Relaxed surfaces of YCu5 (P6/mmm)

Miller indices refer to the conventional cell with roughly a = 5.0 Å, c = 4.1 Å. A slab's termination, or an adsorbate's site, needn't be the most stable one. Unless it was free, the lattice is the bulk crystal's, which may come from another functional.

A (0001) slab (15 Cu and 3 Y atoms), relaxed in RPBE with the first 9 atoms held:
18
Lattice="5.1084 0 0 -2.5542 4.424 0 0 0 25.6307" pbc="T T F"
Cu 2.554 1.475 6.376
Cu 0 2.949 6.376
Y 0 0 6.681
Cu 2.554 0 8.464
Cu -1.277 2.212 8.464
Cu 1.277 2.212 8.464
Y 0 0 10.532
Cu 2.554 1.475 10.532
Cu 0 2.949 10.532
Cu 2.554 0 12.594
Cu -1.277 2.212 12.594
Cu 1.277 2.212 12.594
Cu 2.554 1.475 14.64
Cu 0 2.949 14.64
Y 0 0 14.747
Cu 2.554 0 16.655
Cu -1.277 2.212 16.655
Cu 1.277 2.212 16.655

A (0001) slab with H added as an adsorbate (45 Cu, 1 H and 9 Y atoms), relaxed in RPBE with the first 27 atoms held:
55
Lattice="0 8.8481 0 -7.6627 4.424 0 0 0 25.6307" pbc="T T F"
Cu -3.831 2.212 6.471
Cu -1.277 2.212 6.471
Cu -5.108 4.424 6.471
Cu 0 4.424 6.471
Cu -6.386 6.636 6.471
Cu -3.831 6.636 6.471
Cu -1.277 6.636 6.471
Cu -2.554 8.848 6.471
Cu -6.386 11.06 6.471
Y 0 0 8.38
Y -2.554 4.424 8.38
Y -5.108 8.848 8.38
Cu -2.554 1.475 8.487
Cu -5.108 2.949 8.487
Cu 0 2.949 8.487
Cu -5.108 5.899 8.487
Cu 0 5.899 8.487
Cu -2.554 7.373 8.487
Cu -3.831 2.212 10.532
Cu -1.277 2.212 10.532
Cu -5.108 4.424 10.532
Cu 0 4.424 10.532
Cu -6.386 6.636 10.532
Cu -3.831 6.636 10.532
Cu -1.277 6.636 10.532
Cu -2.554 8.848 10.532
Cu -6.386 11.06 10.532
Cu -2.543 1.483 12.593
Cu -5.107 2.964 12.593
Cu -0.015 2.961 12.581
Y -2.553 4.427 12.554
Cu -5.091 5.892 12.581
Cu -0.002 5.885 12.601
Cu -2.565 7.364 12.601
Y -0.003 8.844 12.583
Y -5.103 8.858 12.572
Cu -3.831 2.213 14.641
Cu -6.381 6.643 14.585
Cu -1.262 2.207 14.668
Cu -5.12 4.434 14.668
Cu -3.848 6.635 14.683
Cu -1.275 6.639 14.652
Cu -7.656 8.833 14.683
Cu -2.551 8.849 14.652
Cu -6.386 11.064 14.652
Y -2.551 4.429 16.409
Y -5.116 8.834 16.439
Y -7.638 4.467 16.495
Cu -2.545 7.384 16.734
Cu -7.658 10.336 16.734
Cu -2.571 10.32 16.728
Cu -5.102 11.782 16.728
Cu -0.005 2.945 16.772
Cu -5.11 5.892 16.772
H -6.553 6.347 17.648

A (0001) slab with H added as an adsorbate (45 Cu, 1 H and 9 Y atoms), relaxed in RPBE with the first 27 atoms held:
55
Lattice="0 8.8481 0 -7.6627 4.424 0 0 0 25.6307" pbc="T T F"
Cu -3.831 2.212 6.471
Cu -1.277 2.212 6.471
Cu -5.108 4.424 6.471
Cu 0 4.424 6.471
Cu -6.386 6.636 6.471
Cu -3.831 6.636 6.471
Cu -1.277 6.636 6.471
Cu -2.554 8.848 6.471
Cu -6.386 11.06 6.471
Y 0 0 8.38
Y -2.554 4.424 8.38
Y -5.108 8.848 8.38
Cu -2.554 1.475 8.487
Cu -5.108 2.949 8.487
Cu 0 2.949 8.487
Cu -5.108 5.899 8.487
Cu 0 5.899 8.487
Cu -2.554 7.373 8.487
Cu -3.831 2.212 10.532
Cu -1.277 2.212 10.532
Cu -5.108 4.424 10.532
Cu 0 4.424 10.532
Cu -6.386 6.636 10.532
Cu -3.831 6.636 10.532
Cu -1.277 6.636 10.532
Cu -2.554 8.848 10.532
Cu -6.386 11.06 10.532
Cu -2.537 1.484 12.594
Cu -5.108 2.949 12.59
Cu 0 2.949 12.583
Y -2.564 4.43 12.574
Cu -5.125 5.908 12.594
Cu 0 5.879 12.594
Cu -2.554 7.373 12.59
Y 0 8.837 12.574
Y -5.099 8.854 12.574
Cu -3.831 2.215 14.651
Cu -1.273 2.214 14.667
Cu -5.111 4.423 14.651
Cu 0 4.419 14.667
Cu -6.39 6.638 14.667
Cu -3.832 6.639 14.651
Cu -1.279 6.634 14.651
Cu -2.552 8.847 14.651
Cu -6.383 11.058 14.651
Y 0 0.062 16.49
Y -2.501 4.393 16.49
Y -5.162 8.817 16.49
Cu -5.108 2.949 16.734
Cu -5.019 5.847 16.726
Cu 0 6.002 16.726
Cu -2.554 7.373 16.734
Cu -2.643 10.271 16.726
Cu 0 2.949 16.75
H 0 2.949 18.283
